Relaxed point defects in Zn2SiO4 (I-42d)

Each is one defect in a periodic cell, named by the atoms that it adds and removes. Nearby atoms may have rearranged, and its site needn't be the most stable one. Unless it was free, the lattice is the bulk crystal's, which may come from another functional.

One interstitial Cu atom (CuO64Si16Zn32, charge +1), relaxed in r2SCAN:
113
Lattice="7.0128 -7.0128 6.4413 7.0128 7.0128 6.4413 -7.0128 -7.0128 6.4413" pbc="T T T"
Zn 1.779 -1.319 2.267
O 0.059 -2.189 2.484
O 2.153 -0.129 3.852
Zn -1.073 -1.736 4.021
O 2.175 -3.606 4.092
O -2.145 -3.372 4.153
Si 3.476 -0.075 4.801
O -0.109 -5.641 5.523
Zn -1.756 -4.593 5.626
Zn 5.267 -4.577 5.625
Zn 1.751 -2.45 5.621
O 0.089 -1.402 5.556
Zn 5.183 2.376 5.614
O -3.407 -5.655 5.743
O 3.61 -5.609 5.729
O 3.389 1.358 5.662
O 3.39 -1.382 5.759
Si 6.975 0.014 6.414
Si -0.03 -6.98 6.455
Si -0.023 -0.083 6.507
O 1.333 -3.619 7.136
O 5.643 -3.332 7.069
O 5.62 3.542 7.128
Zn 2.404 -5.253 7.233
Zn -4.594 -5.22 7.221
O -1.388 -3.435 7.158
O -5.659 -6.92 7.348
O 1.351 -6.91 7.335
Zn 4.571 -1.73 7.266
O 5.598 -0.059 7.306
O -1.375 -7.089 7.376
O 5.659 -7.121 7.354
O 1.351 0.025 7.394
Zn 2.426 1.612 7.497
Si 6.978 -3.444 7.999
Si 6.981 3.454 8.031
Si -0.021 -3.53 8.053
O -3.542 -9.225 8.682
O 3.388 -9.184 8.734
O 3.581 -4.86 8.741
Zn 1.761 -8.091 8.849
Zn 5.19 -5.937 8.839
O -3.471 -4.845 8.807
O 3.399 -2.156 8.768
Zn 8.754 -1.066 8.849
O 3.658 2.144 8.814
O 0.147 -9.203 8.899
Zn -1.798 -5.891 8.875
O 6.77 -4.786 8.896
O 7.082 -2.1 8.926
Zn 1.732 -1.164 8.924
Zn 5.3 1.052 8.895
O -0.122 -4.885 8.964
O 0.082 -2.185 8.979
O 6.918 2.121 8.973
Cu 8.046 -5.948 9.463
Si 3.514 -10.503 9.693
Si 3.497 -3.516 9.668
Si 10.499 -3.447 9.664
O 2.138 -6.906 10.349
Zn -1.073 -8.771 10.409
O -2.154 -7.111 10.383
O 4.848 -7.123 10.354
O 4.859 -0.124 10.376
O 2.151 0.11 10.354
O 9.175 0.092 10.387
O -2.108 -10.433 10.528
Zn 1.073 -5.261 10.47
Zn -1.103 -1.76 10.476
Zn 5.916 -1.777 10.465
Zn 8.124 1.753 10.476
O 2.146 -10.623 10.581
O 2.139 -3.62 10.576
O -2.171 -3.404 10.578
O 4.848 -3.414 10.583
O 9.161 -3.382 10.61
Si 3.49 -7.022 11.264
Si 3.499 -0.004 11.278
Si 10.552 0.036 11.278
Zn 8.48 -4.884 11.517
O 0.08 -8.347 11.933
O -0.155 -5.644 11.946
O -0.104 -12.668 11.972
O 0.103 -1.365 11.971
O 7.067 -1.337 11.997
Zn 1.722 -9.401 12.062
O 6.874 -5.715 12.074
Zn 5.231 -4.634 12.053
Zn 1.748 -2.431 12.07
O 3.38 -8.376 12.17
O 3.596 -5.676 12.187
Zn 8.793 -2.176 12.158
O 3.384 -1.356 12.192
O 10.483 -1.291 12.233
O 8.381 -3.703 13.454
O 5.679 -3.431 13.535
O 1.338 -10.602 13.563
O 1.34 -3.626 13.577
Zn 4.655 -1.764 13.63
Zn 4.568 -8.804 13.658
Zn 2.406 -5.276 13.687
Zn 11.657 -1.777 13.719
O 5.638 -7.187 13.843
O 1.312 -6.899 13.778
Si 7.036 -3.545 14.431
O 3.39 -9.132 15.168
O 3.621 -4.909 15.18
Zn 5.28 -5.934 15.294
O 6.963 -4.897 15.351
Si 3.544 -3.543 16.074
O 4.891 -7.1 16.813
Zn 8.1 -5.255 16.923
Si 7.001 -7.018 19.311

One interstitial F atom (FO32Si8Zn16, charge +1), loosely relaxed in r2SCAN:
57
Lattice="0 7.0128 -6.4413 7.0128 0 -6.4413 -7.0128 0 -6.4413" pbc="T T T"
O 0.075 4.829 -16.797
O -2.207 6.867 -15.36
Zn -1.125 5.232 -15.305
Si -3.521 6.997 -14.397
O 0.089 5.601 -13.835
O -0.065 1.378 -13.735
O 3.497 5.623 -13.662
Zn 1.761 4.603 -13.649
O -3.635 5.613 -13.535
Si -0.052 6.946 -12.919
Si 0.001 0.004 -12.847
O -1.389 3.589 -12.152
O 1.352 3.428 -12.091
Zn 4.62 5.263 -12.069
O -1.492 6.924 -12.099
Zn 2.385 1.722 -12.016
Zn -2.467 5.236 -12.022
O 5.637 6.92 -11.964
O 0.85 6.45 -11.46
Si -0.049 3.349 -11.296
O 3.488 4.778 -10.584
O -3.428 2.112 -10.522
O 3.61 2.074 -10.537
O -3.63 4.824 -10.511
Zn -1.797 1.028 -10.405
O -0.117 2.048 -10.354
Zn -5.292 5.883 -10.419
F -0.05 4.628 -10.213
Zn 1.906 5.675 -10.081
Si 3.543 3.431 -9.653
Si -3.538 3.465 -9.608
O 2.125 0.105 -8.954
O -2.154 6.938 -8.976
Zn -5.943 1.734 -8.861
Zn 1.074 1.751 -8.804
O 2.104 3.473 -8.829
O -4.885 3.377 -8.693
O -2.156 3.512 -8.73
O 4.87 3.563 -8.725
Zn -1.418 5.229 -8.469
Si 3.49 0.033 -8.072
O -0.173 1.314 -7.375
O 0.071 5.673 -7.353
Zn 5.296 2.386 -7.255
O 3.611 1.406 -7.191
Zn -1.797 2.336 -7.181
Zn 1.722 4.619 -7.234
O -3.462 1.358 -7.09
O 1.645 0.23 -6.017
O 1.336 3.434 -5.765
O -1.367 3.597 -5.754
Zn 2.526 1.936 -5.658
O -5.66 0.059 -5.498
Si -0.015 3.488 -4.84
Zn -1.726 1.04 -4.077
O -0.073 2.098 -3.973
O 2.116 0.072 -2.404

One interstitial F atom (FO64Si16Zn32, charge -1), relaxed in r2SCAN:
113
Lattice="7.0128 -7.0128 6.4413 7.0128 7.0128 6.4413 -7.0128 -7.0128 6.4413" pbc="T T T"
Zn 1.658 -1.025 2.458
O 0.17 -2.323 2.551
Si -3.485 -3.489 3.219
Si 3.491 -3.484 3.224
F -0.001 0.001 3.22
O 2.323 0.171 3.89
Zn -1.026 -1.656 3.985
O -2.136 -3.351 4.13
O 2.169 -3.629 4.176
Si 3.589 0.016 4.86
O -0.117 -5.66 5.525
Zn -1.753 -4.57 5.613
Zn 5.257 -4.595 5.624
Zn 1.765 -2.396 5.641
O 0.106 -1.368 5.608
Zn 5.269 2.422 5.628
O 3.614 -5.66 5.747
O -3.39 -5.647 5.744
O 3.425 -1.354 5.745
O 3.668 1.341 5.818
Si 0.001 -7.012 6.442
Si 7.013 0.001 6.441
Si 0 0.001 6.494
O 1.366 -3.622 7.138
O -1.352 -3.398 7.135
O 5.673 -3.345 7.064
O 5.658 3.589 7.137
Zn -4.616 -5.247 7.241
O 5.645 -7.117 7.275
O -5.643 -6.906 7.275
Zn 2.444 -5.259 7.269
Zn 4.592 -1.744 7.253
O 5.653 -0.105 7.342
Zn 2.418 1.758 7.259
O -1.352 -7.13 7.357
O 1.353 -6.893 7.358
O 1.36 0.113 7.405
Si 0.005 -3.51 8.041
Si 6.998 -3.422 8.022
Si 7.027 3.424 8.022
O 3.384 -9.18 8.707
O -3.382 -4.844 8.707
O -3.659 -9.148 8.755
O 3.66 -4.876 8.755
O 3.411 -2.166 8.754
Zn 8.78 -1.066 8.849
Zn 5.246 1.067 8.849
O 3.621 2.152 8.769
Zn 1.76 -8.097 8.854
Zn 5.355 -5.986 8.899
Zn -1.76 -5.928 8.853
O 7.093 -2.049 8.914
Zn 1.768 -1.108 8.879
O 6.932 2.052 8.915
O 0.112 -9.164 8.958
O -0.113 -4.859 8.959
O 6.842 -4.688 8.993
O 0.114 -2.161 8.962
Si 3.523 -3.526 9.664
Si 10.499 -3.522 9.659
O 4.689 -7.181 10.333
O -2.05 -7.092 10.41
O 2.051 -6.932 10.409
Zn 8.038 -5.355 10.425
Zn -1.107 -1.766 10.444
O 4.861 -0.112 10.366
O 2.162 0.114 10.361
O 9.165 0.113 10.365
Zn -1.066 -8.778 10.475
Zn 1.067 -5.245 10.474
Zn 5.929 -1.759 10.471
Zn 8.098 1.761 10.47
O 2.167 -10.614 10.569
O -2.151 -10.404 10.557
O 9.149 -3.659 10.569
O 2.151 -3.619 10.555
O -2.166 -3.409 10.57
O 4.845 -3.381 10.618
Si 3.423 -7.026 11.302
Si 3.511 0.006 11.283
Si 10.515 -0.005 11.283
O -0.111 -12.664 11.92
O 0.113 -1.359 11.92
O 0.106 -8.373 11.983
O -0.105 -5.652 11.981
O 6.907 -5.645 12.048
O 7.132 -1.352 11.967
Zn 1.745 -9.434 12.07
Zn 5.249 -4.616 12.081
Zn 1.757 -2.418 12.066
Zn 8.766 -2.443 12.055
O 3.587 -5.656 12.186
O 3.399 -1.352 12.189
O 10.402 -1.364 12.187
O 3.345 -8.351 12.26
Si 0.001 0.001 12.83
O 1.339 -3.667 13.505
O 1.355 -10.599 13.58
O 8.365 -3.614 13.577
O 5.648 -3.39 13.579
Zn 4.596 -8.769 13.699
Zn 2.422 -5.267 13.696
Zn 4.57 -1.753 13.71
Zn 11.629 -1.762 13.683
O 5.653 -7.124 13.846
O 1.361 -6.906 13.784
Si 7.007 -3.502 14.482
O 3.393 -9.164 15.209
O 3.603 -4.845 15.197
Zn 5.246 -5.904 15.321
O 6.899 -4.85 15.404
O 4.852 -7.125 16.804
Zn 8.121 -5.245 16.885

One interstitial C atom (CO32Si8Zn16, charge +2), loosely relaxed in r2SCAN:
57
Lattice="0 7.0128 -6.4413 7.0128 0 -6.4413 -7.0128 0 -6.4413" pbc="T T T"
C -1.008 6.931 -17.658
O 0.09 4.938 -16.826
Zn -1.103 5.329 -15.276
O -2.239 6.967 -15.298
Si 3.523 6.975 -14.52
O -0.086 1.329 -13.985
O 0.063 5.707 -13.759
Zn 1.646 4.649 -13.717
O 3.346 5.608 -13.635
O -3.562 5.63 -13.449
O 1.412 3.466 -12.172
O 5.478 6.666 -12.205
O -1.312 3.522 -12.129
Zn 4.205 4.866 -12.146
Zn -2.29 5.212 -12.01
Zn 2.436 1.83 -11.95
O -1.36 6.93 -11.94
Si 0.065 3.529 -11.249
O -3.576 4.871 -10.572
Zn -5.222 5.948 -10.568
O -3.477 2.114 -10.491
O 3.683 2.244 -10.537
O 0.092 4.902 -10.364
O 3.395 4.934 -10.419
Zn 1.728 5.927 -10.371
O 0.042 2.207 -10.289
Zn -1.704 1.496 -9.927
Si -3.533 3.531 -9.661
Si 3.562 3.535 -9.548
O 2.197 0.096 -9.034
Zn -5.983 2.01 -9
O -2.122 6.847 -8.953
Zn 1.189 1.728 -8.779
O -2.127 3.494 -8.788
Zn -1.111 5.185 -8.845
O 2.211 3.369 -8.668
O -4.864 3.489 -8.731
O 4.919 3.653 -8.658
Si -3.462 0.022 -7.805
O 0.22 5.542 -7.449
O -0.042 1.373 -7.299
Zn -1.692 2.391 -7.177
Zn 5.292 2.371 -7.213
O 3.649 1.29 -7.12
Zn 1.876 4.458 -7.142
O -3.348 1.41 -6.983
Si 0.014 0.024 -6.366
O -1.329 3.702 -5.817
O -5.57 0.13 -5.718
O 1.389 3.384 -5.651
Zn 2.451 1.718 -5.632
O 1.361 0.1 -5.423
Si -0.021 3.569 -4.855
Zn -1.777 1.06 -3.983
O -0.199 2.213 -3.972
O 1.977 0.125 -2.044
Si 0.766 0.013 -0.754

One interstitial C atom (CO32Si8Zn16, charge +4), loosely relaxed in r2SCAN:
57
Lattice="0 7.0128 -6.4413 7.0128 0 -6.4413 -7.0128 0 -6.4413" pbc="T T T"
O 0.008 4.923 -16.726
O 2.212 6.972 -15.387
O -2.164 6.876 -15.34
Zn -1.133 5.259 -15.177
Si 3.477 6.962 -14.366
Zn 1.956 4.517 -13.863
O -0.224 1.452 -13.84
O 3.399 5.628 -13.466
O -3.729 5.788 -13.464
O 0.108 5.422 -13.326
O 1.323 3.303 -12.45
O -1.452 3.677 -12.155
O 5.54 6.833 -12.223
Zn 2.836 2.191 -12.089
Si 0.051 4.198 -12.031
Zn 4.598 5.095 -12.044
Zn -2.532 5.383 -12.049
O -1.373 6.973 -11.828
O 1.432 0.233 -11.715
C 0.663 0.891 -11.126
O -3.32 2.134 -10.707
Zn -2.111 0.702 -10.62
O 3.381 4.813 -10.574
O 0.261 4.964 -10.638
O -0.034 1.568 -10.457
O 3.589 2.124 -10.359
O -3.391 4.89 -10.424
Zn 1.886 6.03 -10.387
Zn -5.186 5.479 -10.148
Si -3.332 3.412 -9.716
Si 3.45 3.556 -9.542
Zn -0.855 4.852 -9.127
O -4.775 3.399 -8.914
Zn -5.921 1.809 -8.811
O -1.995 3.401 -8.796
O 2.038 3.497 -8.703
O 4.772 3.699 -8.612
O -1.969 6.924 -8.549
Zn 1.463 1.728 -8.389
Si -3.523 0.071 -7.983
O 0.072 5.67 -7.638
O -0.043 1.141 -7.381
Zn -1.579 2.31 -7.26
Si -0.784 6.969 -7.259
O 3.423 1.402 -7.167
Zn 1.689 4.714 -7.171
O -3.329 1.441 -7.122
Zn 5.085 2.5 -7.146
Si 0.021 0.003 -6.225
O -1.35 3.525 -5.738
Zn 2.311 1.873 -5.566
O 1.343 3.551 -5.641
O 1.403 0.188 -5.424
Si -0.043 3.539 -4.761
Zn -1.73 1.139 -3.873
O -0.11 2.195 -3.85
O 2.187 0.223 -2.496

One interstitial C atom (CO32Si8Zn16, charge -1, atomic moments summing to 0.7 μB), loosely relaxed in r2SCAN:
57
Lattice="0 7.0128 -6.4413 7.0128 0 -6.4413 -7.0128 0 -6.4413" pbc="T T T"
O 0.099 4.854 -16.751
O -2.137 6.9 -15.358
Zn -1.078 5.26 -15.242
Si -3.507 7.01 -14.471
Si 3.503 6.984 -14.442
O -0.051 1.27 -13.78
O 0.063 5.722 -13.722
Zn 1.708 4.627 -13.646
O 3.372 5.646 -13.513
O -3.585 5.668 -13.521
Si -6.971 6.974 -12.813
O 1.362 3.289 -12.272
O -1.384 3.413 -12.301
Zn 2.487 1.702 -12.055
Zn -2.379 5.137 -12.105
Zn 4.64 5.227 -12.079
O 5.67 6.891 -11.941
Si -0.024 3.353 -11.396
O -0.954 5.788 -10.94
O -3.587 4.791 -10.557
O 3.434 4.845 -10.595
O -0.057 2.019 -10.453
O -3.397 2.116 -10.488
O 3.651 2.103 -10.537
C -0.011 4.92 -10.457
Zn -5.219 5.826 -10.459
Zn -1.754 1.062 -10.428
Zn 1.713 5.863 -10.413
Si 3.557 3.497 -9.683
Si -3.492 3.484 -9.585
O 2.205 0.031 -8.984
Zn 1.243 1.74 -9.024
Zn -5.845 1.727 -8.808
O 2.203 3.424 -8.766
O -2.107 6.911 -8.818
O -4.889 3.442 -8.732
O 4.891 3.607 -8.748
Zn -1.045 5.19 -8.707
O -2.163 3.572 -8.635
O 0.124 1.461 -7.527
Zn 5.275 2.259 -7.375
O -3.541 1.425 -7.253
Zn 1.792 4.542 -7.218
O 0.142 5.584 -7.22
O 3.563 1.344 -7.113
Zn -1.705 2.279 -7.149
Si 0.017 0.175 -6.516
O -1.471 0.546 -5.939
O 1.377 3.406 -5.662
O -1.326 3.587 -5.701
Zn 2.426 1.754 -5.573
O -5.613 0.066 -5.471
O 1.306 0.17 -5.501
Si 0.005 3.48 -4.761
Zn -1.664 0.906 -4.026
O -0.096 2.143 -3.824
O 2.175 0.053 -2.525

One interstitial C atom (CO64Si16Zn32), loosely relaxed in r2SCAN:
113
Lattice="7.0128 -7.0128 6.4413 7.0128 7.0128 6.4413 -7.0128 -7.0128 6.4413" pbc="T T T"
Si -0.003 -0.013 0.02
Zn 1.73 -1.111 2.439
O 0.068 -2.153 2.532
Zn -1.129 -1.71 4.014
O 2.037 0.065 4.01
O 2.14 -3.616 4.1
O -2.146 -3.38 4.147
Si 3.306 -0.036 5.038
O -0.068 -5.65 5.513
Zn 1.654 -2.432 5.547
Zn -1.711 -4.593 5.586
O 0.028 -1.351 5.563
Zn 5.259 2.354 5.58
Zn 5.242 -4.643 5.677
O 3.595 -5.677 5.787
O -3.366 -5.648 5.778
O 3.537 1.364 5.84
O 3.219 -1.369 5.96
Si 7.056 -0.018 6.51
O 1.406 -3.537 7.096
O 5.644 -3.412 7.149
O 5.661 3.584 7.11
Zn -4.644 -5.262 7.221
O -1.327 -3.426 7.161
O -1.318 -7.103 7.31
O 1.381 -6.919 7.329
Zn 2.38 -5.229 7.271
Zn 4.584 -1.783 7.295
Zn 2.374 1.77 7.341
O 5.649 -7.128 7.364
O -5.663 -6.922 7.384
O 5.654 -0.133 7.359
O 1.303 0.133 7.379
Si 0.083 -3.413 8.027
Si 7 3.504 8.048
Si 6.999 -3.512 8.06
Zn -1.661 -5.57 8.423
O -3.425 -4.848 8.707
O 3.405 -9.177 8.754
O -3.592 -9.125 8.807
Zn 1.767 -8.092 8.85
Zn 5.23 -5.903 8.844
O 3.588 -4.84 8.766
O 3.409 -2.132 8.828
Zn 5.256 1.079 8.847
O 3.613 2.144 8.795
O 0.065 -4.778 8.896
O 0.119 -2.069 8.944
Zn 8.766 -1.142 8.918
Zn 1.788 -1.046 8.861
O 0.182 -9.216 8.976
O 6.893 -4.871 8.966
O 7.098 -2.169 8.987
O 6.896 2.149 8.965
Si 3.506 -10.516 9.688
Si -3.502 -3.513 9.656
Si 3.483 -3.507 9.711
O -1.562 -6.177 10.305
O 4.835 -7.087 10.352
O 2.133 -6.908 10.361
O 4.878 -0.093 10.383
O 2.168 0.128 10.389
O 9.176 0.09 10.385
Zn 8.126 1.731 10.426
Zn -1.027 -8.886 10.451
C -2.12 -7.293 10.543
Zn 1.039 -5.278 10.504
Zn 8.054 -5.242 10.493
Zn 5.89 -1.77 10.479
Zn -1.083 -1.749 10.473
O 2.161 -10.635 10.61
O -2.15 -10.511 10.587
O 2.131 -3.618 10.619
O 9.167 -3.631 10.562
O -2.147 -3.385 10.561
O 4.846 -3.415 10.615
Si 3.486 -7.003 11.274
Si 3.524 0.012 11.299
Si 10.524 -0.01 11.307
O 7.138 -1.365 11.939
O -0.094 -12.675 12.001
O 0.15 -8.367 12.014
O 6.86 -5.651 11.99
O 0.112 -1.357 11.978
Zn 1.776 -9.425 12.103
Zn 5.214 -4.598 12.123
Zn 1.767 -2.407 12.106
Zn 8.778 -2.43 12.064
O 3.417 -8.368 12.177
O 3.574 -5.658 12.199
O 0.019 -5.603 12.151
O 10.423 -1.379 12.196
O 3.414 -1.337 12.221
Si 7.055 -0.01 12.841
Si 6.965 -6.999 12.911
O 8.35 -3.624 13.543
O 1.341 -10.623 13.592
O 1.383 -3.566 13.638
O 5.649 -3.382 13.605
Zn 4.596 -8.772 13.69
Zn 2.367 -5.265 13.695
Zn 11.624 -1.786 13.685
Zn 4.609 -1.725 13.736
O 5.613 -7.106 13.822
O 1.379 -6.947 13.89
Si 7.021 -3.523 14.484
O 3.408 -9.17 15.188
O 3.602 -4.849 15.164
Zn 5.241 -5.91 15.33
O 6.916 -4.876 15.401
Si 3.517 -3.514 16.103
O 4.87 -7.106 16.838
Zn 8.092 -5.256 16.926

One interstitial C atom (CO64Si16Zn32, charge -2), relaxed in r2SCAN:
113
Lattice="7.0128 -7.0128 6.4413 7.0128 7.0128 6.4413 -7.0128 -7.0128 6.4413" pbc="T T T"
Zn 1.739 -1.169 2.359
O 0.081 -2.185 2.562
Si -3.505 -3.528 3.245
O 2.088 -0.012 3.874
O 2.172 -3.631 4.124
Zn -1.079 -1.776 4.068
O -2.163 -3.405 4.173
Si 3.433 0.016 4.819
O 3.305 1.467 5.542
O -0.076 -5.68 5.559
Zn -1.745 -4.655 5.617
Zn 5.29 -4.653 5.558
Zn 1.781 -2.421 5.617
O 0.121 -1.374 5.574
Zn 5.305 2.262 5.677
O -3.396 -5.691 5.76
O 3.642 -5.685 5.782
O 3.401 -1.317 5.787
Si 0.015 -7.003 6.517
Si 0.022 -0.009 6.473
Si 6.909 0.045 6.566
O 5.355 0.665 6.873
O 1.382 -3.618 7.124
O 5.614 -3.571 7.099
O -1.334 -3.422 7.102
O 5.674 3.61 7.131
Zn -4.604 -5.31 7.248
Zn 4.635 -1.816 7.232
O 5.671 -7.145 7.344
O -5.657 -6.968 7.315
Zn 2.466 -5.252 7.282
Zn 2.459 1.744 7.263
O -1.354 -7.086 7.416
O 1.376 -6.879 7.418
O 1.358 0.101 7.407
Si 7.006 -3.561 7.993
Si 0.016 -3.516 8.022
O 6.252 -1.017 7.991
Si 6.985 3.47 8.085
O -3.59 -9.181 8.73
O 3.426 -9.2 8.747
O 3.405 -2.191 8.744
O -3.431 -4.859 8.759
O 3.639 -4.882 8.809
C 7.039 -1.97 8.831
Zn 5.26 0.911 8.809
O 3.588 2.11 8.813
Zn 1.77 -8.162 8.855
Zn -1.758 -5.874 8.91
Zn 5.306 -5.928 8.859
O -0.085 -4.865 8.933
O 0.097 -2.163 8.941
Zn 1.777 -1.128 8.877
Zn 8.774 -1.117 8.886
O 0.091 -9.167 8.989
O 6.971 -4.913 8.957
O 6.857 2.136 9.018
Si 3.53 -3.51 9.705
Si 10.519 -3.505 9.684
O 2.223 -6.949 10.304
O -2.208 -7.089 10.369
O 4.906 -7.136 10.376
Zn 1.156 -5.305 10.415
O 4.877 -0.141 10.419
O 2.161 0.062 10.387
O 9.222 0.134 10.372
Zn 8.106 1.715 10.448
Zn -1.113 -8.72 10.5
Zn 8.167 -5.279 10.485
O 9.112 -3.549 10.519
Zn -1.105 -1.835 10.468
Zn 6.056 -1.804 10.49
O 2.143 -10.591 10.594
O -2.146 -10.407 10.557
O 2.14 -3.601 10.566
O -2.163 -3.477 10.626
O 4.82 -3.402 10.683
Si 3.532 -7.035 11.267
Si 3.519 -0.043 11.299
Si 10.542 -0.015 11.298
O -0.106 -12.758 11.9
O 0.098 -5.641 11.922
O 0.043 -8.303 11.984
O 6.944 -5.674 11.99
O 0.099 -1.42 11.957
Zn 1.68 -9.367 12.122
Zn 5.29 -4.629 12.1
Zn 1.753 -2.468 12.109
Zn 8.752 -2.432 12.076
O 7.104 -1.388 12.136
O 3.398 -8.38 12.193
O 3.636 -5.678 12.172
O 3.389 -1.376 12.24
O 10.408 -1.373 12.203
Si 0 -0.053 12.849
O 1.309 -10.767 13.439
Zn 2.4 -5.264 13.642
O 8.378 -3.613 13.618
O 5.666 -3.435 13.616
Zn 4.611 -8.789 13.674
O 1.37 -3.592 13.665
Zn 4.652 -1.756 13.691
Zn 11.631 -1.79 13.68
O 5.665 -7.123 13.806
O 1.354 -6.835 13.811
Si 7.022 -3.519 14.526
O 3.502 -9.153 15.226
O 3.636 -4.875 15.168
Zn 5.27 -5.945 15.326
O 6.918 -4.873 15.443
Si 3.52 -3.523 16.078
O 4.891 -7.149 16.836
Zn 8.167 -5.261 16.926

One interstitial C atom (CO64Si16Zn32, charge +1, atomic moments summing to 0.7 μB), loosely relaxed in r2SCAN:
113
Lattice="7.0128 -7.0128 6.4413 7.0128 7.0128 6.4413 -7.0128 -7.0128 6.4413" pbc="T T T"
Zn 1.774 -1.132 2.4
O 0.102 -2.144 2.547
Si 3.502 3.482 3.22
Zn -1.118 -1.7 4.005
O 2.076 0.063 3.978
O 2.144 -3.61 4.075
O -2.162 -3.357 4.121
Si 3.292 -0.062 5.033
O -0.042 -5.632 5.482
Zn -1.686 -4.586 5.511
Zn 1.64 -2.46 5.544
O 0.033 -1.362 5.57
Zn 5.275 2.433 5.634
Zn 5.215 -4.712 5.741
O 3.562 -5.698 5.769
O -3.352 -5.633 5.775
O 3.619 1.328 5.789
O 3.243 -1.397 5.925
Si 7.035 -0.01 6.493
Si 7.012 6.989 6.451
O 1.399 -3.558 7.097
O 5.66 -3.401 7.118
O 5.663 3.625 7.138
O -1.336 -7.073 7.241
Zn -4.647 -5.278 7.213
O -1.331 -3.468 7.164
O 1.36 -6.922 7.326
Zn 2.371 -5.246 7.266
Zn 4.58 -1.793 7.31
O 1.341 0.145 7.348
Zn 2.402 1.786 7.299
O 5.648 -7.115 7.354
O -5.654 -6.941 7.365
O 5.649 -0.143 7.357
Si 7.009 -3.51 8.043
Si 0.087 -3.418 8.039
Si 7.009 3.52 8.064
Zn -1.699 -5.46 8.241
O 3.372 -9.159 8.74
O -3.452 -4.89 8.742
O 3.587 -4.832 8.747
Zn 5.229 -5.897 8.847
O 3.399 -2.126 8.821
Zn 5.253 1.08 8.846
O 3.617 2.16 8.764
O -3.506 -9.089 8.851
Zn 1.734 -8.081 8.858
O 6.896 -4.869 8.945
O 0.02 -4.769 8.926
O 0.112 -2.057 8.925
Zn 8.786 -1.133 8.859
Zn 1.786 -1.029 8.863
O 0.119 -9.191 8.98
O 7.116 -2.161 8.958
O 6.89 2.153 8.958
Si -3.48 -10.522 9.669
Si 3.492 -10.503 9.662
Si 3.488 -3.502 9.7
O -1.447 -6.607 9.941
O 4.837 -7.088 10.342
O 9.188 0.081 10.337
O 2.131 -6.912 10.377
O 4.885 -0.084 10.383
O 2.176 0.138 10.387
Zn 8.147 1.719 10.387
C -2.114 -7.438 10.485
Zn 1.07 -5.265 10.486
Zn 8.05 -5.242 10.47
O -2.136 -3.432 10.546
Zn -1.089 -1.761 10.463
Zn 5.905 -1.764 10.454
O 2.148 -10.62 10.592
O -2.165 -10.542 10.643
Zn -0.895 -9.128 10.626
O 2.137 -3.614 10.613
O 9.169 -3.645 10.578
O 4.856 -3.408 10.594
Si 3.496 -6.999 11.275
Si 3.531 0.021 11.299
Si 10.518 -0.028 11.279
O 7.146 -1.357 11.914
O -0.093 -12.681 11.997
O 0.175 -8.384 12.029
O -0.095 -5.661 12.031
O 6.871 -5.665 11.966
O 0.105 -1.368 11.967
Zn 1.843 -9.437 12.13
Zn 5.233 -4.594 12.102
Zn 1.77 -2.4 12.096
Zn 8.77 -2.426 12.062
O 3.441 -8.354 12.196
O 3.592 -5.649 12.19
O 10.427 -1.398 12.164
O 3.409 -1.329 12.218
Si 7.056 0.002 12.807
Si 6.981 -7 12.907
O 1.357 -10.63 13.582
O 1.381 -3.57 13.629
O 8.358 -3.61 13.558
O 5.66 -3.379 13.58
Zn 4.633 -8.774 13.696
Zn 2.403 -5.244 13.684
Zn 4.633 -1.723 13.696
Zn 11.599 -1.75 13.698
O 5.635 -7.102 13.826
O 1.366 -6.899 13.85
Si 7.016 -3.515 14.481
O 3.419 -9.195 15.18
O 3.632 -4.825 15.153
Zn 5.252 -5.915 15.331
O 6.909 -4.857 15.41
O 4.874 -7.114 16.826
Zn 8.093 -5.257 16.928

One interstitial P atom (O32PSi8Zn16, charge -3), loosely relaxed in r2SCAN:
57
Lattice="0 7.0128 -6.4413 7.0128 0 -6.4413 -7.0128 0 -6.4413" pbc="T T T"
P -0.282 6.675 -17.496
Zn 1.645 5.869 -16.555
O 0.274 4.277 -16.258
Zn -1.192 5.358 -15.325
O -2.283 6.965 -15.093
Si 3.758 6.949 -14.236
O -0.168 1.524 -13.955
O 0.063 5.656 -13.774
Zn 1.705 4.614 -13.69
O -3.588 5.556 -13.516
O 3.328 5.555 -13.419
O 5.256 6.841 -13.243
Si 0.002 7.011 -12.867
O 1.286 3.431 -12.155
Zn 2.378 1.855 -12.079
O -1.385 3.632 -12.081
Zn -2.46 5.275 -11.977
O -1.372 6.893 -11.986
Zn 4.793 5.392 -11.935
Si -0.009 3.601 -11.191
O 3.397 4.873 -10.559
O -3.31 2.173 -10.548
O 3.526 2.181 -10.526
O -3.722 4.813 -10.523
O 0.111 5.045 -10.455
Zn 1.816 5.999 -10.412
Zn -1.687 1.146 -10.102
O -0.072 2.433 -10.079
Si -3.468 3.495 -9.592
Si 3.474 3.546 -9.617
O -2.293 6.808 -9.17
Zn -5.935 1.825 -8.919
Zn -1.083 5.325 -8.929
Zn 1.251 1.664 -8.812
O 2.263 0.033 -8.697
O 2.131 3.444 -8.71
O 4.83 3.63 -8.732
O -2.098 3.669 -8.725
O -4.7 3.279 -8.57
Si -3.728 0.081 -7.733
O 0.262 5.653 -7.628
O -0.051 1.371 -7.317
O 3.528 1.496 -7.161
Zn -1.65 2.488 -7.207
Zn 5.214 2.482 -7.182
Zn 1.757 4.562 -7.14
O -3.247 1.479 -6.959
O -5.272 0.271 -6.511
Zn 2.454 1.728 -5.577
O 1.364 3.368 -5.649
O -1.286 3.612 -5.62
O 1.376 0.095 -5.535
Si 0.033 3.362 -4.689
Zn -1.877 1.079 -4.074
O -0.103 1.864 -4.048
O 2.219 0.235 -2.567
Si -0.001 0.041 -0.305
